Relaxed structures: MgCoZn12

One point defect at a time was put into MgCoZn12: Zn vacancy (site 2 of 4); Co-on-Zn antisite (site 2 of 4). The perfect cell has 28 atoms. Its lattice was held, and the atoms relaxed.

A neutral Zn vacancy (site 2 of 4) in MgCoZn12 (C2/m), 28-atom cell, relaxed in r2SCAN:
27
Lattice="0 -7.1556 0 4.1137 3.5778 5.2077 -6.5813 -3.5778 5.2118" pbc="T T T"
Zn 0.255 -5.018 1.662
Zn 0.255 -2.138 1.662
Co -0.626 -7.156 2.618
Zn 2.182 -3.578 2.804
Zn -3.069 -7.156 3.521
Zn -1.645 -4.937 3.759
Zn -1.645 -2.219 3.759
Zn 1.077 -5.777 3.94
Zn 1.077 -1.378 3.94
Zn -4.597 -9.467 4.29
Zn -4.597 -4.844 4.29
Zn -5.336 -7.156 4.98
Zn 0.156 -3.578 4.989
Mg 3.72 -3.578 5.094
Mg -0.841 0 5.292
Zn 2.731 0 5.388
Zn -3.139 -5.777 6.077
Zn -3.139 -1.379 6.077
Zn 1.831 -2.186 6.512
Zn 1.831 2.186 6.512
Zn -4.671 -3.578 6.849
Zn -0.775 -4.939 7.004
Zn -0.775 -2.216 7.004
Zn 0.719 0 7.556
Co -1.856 -7.156 7.778
Zn -2.893 -4.926 8.509
Zn -2.893 -2.229 8.509

A neutral Zn vacancy (site 2 of 4) in MgCoZn12 (C2/m), 28-atom cell, relaxed in PBEsol:
27
Lattice="0 -7.1268 0 4.1016 3.5634 5.1937 -6.5427 -3.5634 5.1827" pbc="T T T"
Zn 0.248 -4.988 1.673
Zn 0.248 -2.139 1.673
Co -0.621 -7.127 2.611
Zn 2.176 -3.563 2.81
Zn -3.061 -7.127 3.487
Zn -1.645 -4.914 3.745
Zn -1.645 -2.213 3.745
Zn 1.085 -5.762 3.931
Zn 1.085 -1.365 3.931
Zn -4.549 -9.427 4.252
Zn -4.549 -4.827 4.252
Zn 0.172 -3.563 4.944
Zn -5.296 -7.127 4.964
Mg 3.729 -3.563 5.086
Mg -0.843 0 5.266
Zn 2.726 0 5.387
Zn -3.125 -5.746 6.06
Zn -3.125 -1.381 6.06
Zn 1.828 -2.184 6.483
Zn 1.828 2.184 6.483
Zn -4.634 -3.563 6.819
Zn -0.772 -4.908 6.963
Zn -0.772 -2.219 6.963
Zn 0.73 0 7.5
Co -1.836 -7.127 7.746
Zn -2.86 -4.903 8.487
Zn -2.86 -2.224 8.487

A neutral Co-on-Zn antisite (site 2 of 4) in MgCoZn12 (C2/m), 28-atom cell, relaxed in r2SCAN:
28
Lattice="0 -7.1556 0 4.1137 3.5778 5.2077 -6.5813 -3.5778 5.2118" pbc="T T T"
Zn 0.225 -5.008 1.643
Zn 0.225 -2.147 1.643
Co -0.608 0 2.619
Zn 2.159 -3.578 2.781
Zn -3.093 -7.156 3.429
Zn -1.602 -5.03 3.718
Zn -1.602 -2.126 3.718
Zn 1.111 -5.752 3.91
Zn 1.111 -1.404 3.91
Zn -4.566 -9.477 4.323
Zn -4.566 -4.834 4.323
Zn -5.3 -7.156 4.979
Zn 0.094 -3.578 5.033
Mg 3.686 -3.578 5.1
Mg -0.757 0 5.313
Zn 2.717 0 5.388
Co -2.472 -3.578 5.496
Zn -3.119 -5.856 6.077
Zn -3.119 -1.299 6.077
Zn 1.786 -2.173 6.487
Zn 1.786 2.173 6.487
Zn -4.671 -3.578 6.839
Zn -0.841 -4.925 7.032
Zn -0.841 -2.231 7.032
Zn 0.699 0 7.611
Co -1.871 -7.156 7.826
Zn -2.885 -4.928 8.537
Zn -2.885 -2.227 8.537

A neutral Co-on-Zn antisite (site 2 of 4) in MgCoZn12 (C2/m), 28-atom cell, relaxed in PBEsol:
28
Lattice="0 -7.1268 0 4.1016 3.5634 5.1937 -6.5427 -3.5634 5.1827" pbc="T T T"
Zn 0.239 -4.979 1.658
Zn 0.239 -2.148 1.658
Co -0.601 0 2.607
Zn 2.15 -3.563 2.831
Zn -3.088 -7.127 3.398
Zn -1.606 -4.997 3.679
Zn -1.606 -2.13 3.679
Zn 1.108 -5.748 3.916
Zn 1.108 -1.379 3.916
Zn -4.498 -9.436 4.27
Zn -4.498 -4.817 4.27
Zn -5.267 -7.127 4.952
Zn 0.099 -3.563 4.981
Mg 3.732 -3.563 5.1
Mg -0.811 0 5.272
Zn 2.717 0 5.399
Co -2.452 -3.563 5.481
Zn -3.136 -5.826 6.083
Zn -3.136 -1.3 6.083
Zn 1.793 -2.183 6.446
Zn 1.793 2.183 6.446
Zn -4.628 -3.563 6.823
Zn -0.831 -4.901 6.988
Zn -0.831 -2.226 6.988
Zn 0.708 0 7.512
Co -1.849 -7.127 7.793
Zn -2.85 -4.905 8.524
Zn -2.85 -2.222 8.524
